Relaxed surfaces of LuNiSn (Pnma)

Miller indices refer to the conventional cell with roughly a = 6.9 Å, b = 4.4 Å, c = 7.6 Å. A slab's termination, or an adsorbate's site, needn't be the most stable one. Unless it was free, the lattice is the bulk crystal's, which may come from another functional.

A (101) slab (8 Lu, 8 Ni and 8 Sn atoms), relaxed in RPBE:
24
Lattice="4.4512 0 0 0 10.4676 0 0 0 23.7011" pbc="T T F"
Sn 3.338 2.34 7.671
Lu 3.338 9.652 7.838
Lu 1.113 4.443 7.902
Ni 1.113 7.699 8.167
Sn 3.338 6.561 8.41
Ni 1.113 1.411 8.632
Ni 3.338 4.327 9.854
Sn 1.113 9.585 9.896
Lu 3.338 1.15 10.718
Sn 1.113 3.288 10.739
Ni 3.338 8.535 10.724
Lu 1.113 6.455 10.781
Lu 3.338 4.013 12.92
Ni 1.113 1.933 12.977
Sn 3.338 7.18 12.962
Lu 1.113 9.317 12.983
Sn 3.338 0.882 13.805
Ni 1.113 6.141 13.847
Ni 3.338 9.057 15.069
Sn 1.113 3.906 15.291
Ni 3.338 2.769 15.534
Lu 3.338 6.024 15.799
Lu 1.113 0.816 15.864
Sn 1.113 8.127 16.03

A (101) slab with C added as an adsorbate (1 C, 16 Lu, 16 Ni and 16 Sn atoms), relaxed in RPBE with the first 24 atoms held:
49
Lattice="8.9024 0 0 0 10.4676 0 0 0 23.7011" pbc="T T F"
Sn 3.338 2.34 6.421
Sn 7.79 2.34 6.421
Lu 3.338 9.652 6.588
Lu 7.79 9.652 6.588
Lu 1.113 4.443 6.652
Lu 5.564 4.443 6.652
Ni 1.113 7.699 6.917
Ni 5.564 7.699 6.917
Sn 3.338 6.561 7.16
Sn 7.79 6.561 7.16
Ni 1.113 1.411 7.382
Ni 5.564 1.411 7.382
Ni 3.338 4.327 8.604
Ni 7.79 4.327 8.604
Sn 1.113 9.585 8.646
Sn 5.564 9.585 8.646
Lu 3.338 1.15 9.468
Lu 7.79 1.15 9.468
Sn 1.113 3.288 9.489
Sn 5.564 3.288 9.489
Lu 1.113 6.455 9.531
Lu 5.564 6.455 9.531
Ni 3.338 8.535 9.474
Ni 7.79 8.535 9.474
Lu 7.79 4.06 11.638
Ni 1.125 1.925 11.718
Ni 5.552 1.925 11.718
Lu 3.338 3.977 11.659
Sn 3.338 7.137 11.704
Lu 1.162 9.337 11.721
Lu 5.514 9.337 11.721
Sn 7.79 7.256 11.784
Sn 7.79 0.921 12.472
Sn 3.338 0.893 12.569
Ni 1.095 6.1 12.587
Ni 5.582 6.1 12.587
Ni 3.338 8.993 13.764
Sn 1.049 3.829 13.971
Sn 5.627 3.829 13.971
Ni 7.79 9.388 14.149
Ni 3.338 2.824 14.329
Ni 7.79 2.565 14.509
Lu 3.338 5.93 14.524
Lu 7.79 5.968 14.576
Lu 1.21 0.779 14.711
Lu 5.467 0.779 14.711
Sn 1.11 8.07 14.726
Sn 5.567 8.07 14.726
C 7.79 0.709 14.879

A (101) slab (16 Lu, 16 Ni and 16 Sn atoms), relaxed in RPBE with the first 24 atoms held:
48
Lattice="8.9024 0 0 0 10.4676 0 0 0 23.7011" pbc="T T F"
Sn 3.338 2.34 6.421
Sn 7.79 2.34 6.421
Lu 3.338 9.652 6.588
Lu 7.79 9.652 6.588
Lu 1.113 4.443 6.652
Lu 5.564 4.443 6.652
Ni 1.113 7.699 6.917
Ni 5.564 7.699 6.917
Sn 3.338 6.561 7.16
Sn 7.79 6.561 7.16
Ni 1.113 1.411 7.382
Ni 5.564 1.411 7.382
Ni 3.338 4.327 8.604
Ni 7.79 4.327 8.604
Sn 1.113 9.585 8.646
Sn 5.564 9.585 8.646
Lu 3.338 1.15 9.468
Lu 7.79 1.15 9.468
Sn 1.113 3.288 9.489
Sn 5.564 3.288 9.489
Lu 1.113 6.455 9.531
Lu 5.564 6.455 9.531
Ni 3.338 8.535 9.474
Ni 7.79 8.535 9.474
Ni 1.114 1.928 11.718
Ni 5.563 1.928 11.718
Lu 3.338 4.009 11.671
Lu 7.79 4.01 11.67
Sn 3.338 7.177 11.71
Sn 7.79 7.181 11.71
Lu 1.114 9.316 11.735
Lu 5.562 9.316 11.735
Sn 7.79 0.877 12.549
Sn 3.338 0.876 12.556
Ni 1.111 6.138 12.595
Ni 5.566 6.138 12.595
Ni 3.338 9.044 13.807
Ni 7.79 9.049 13.81
Sn 1.111 3.906 14.043
Sn 5.566 3.906 14.043
Ni 3.338 2.763 14.277
Ni 7.79 2.755 14.282
Lu 1.108 0.819 14.612
Lu 5.569 0.819 14.612
Lu 3.338 6.021 14.553
Lu 7.79 6.02 14.552
Sn 1.112 8.124 14.781
Sn 5.565 8.124 14.781
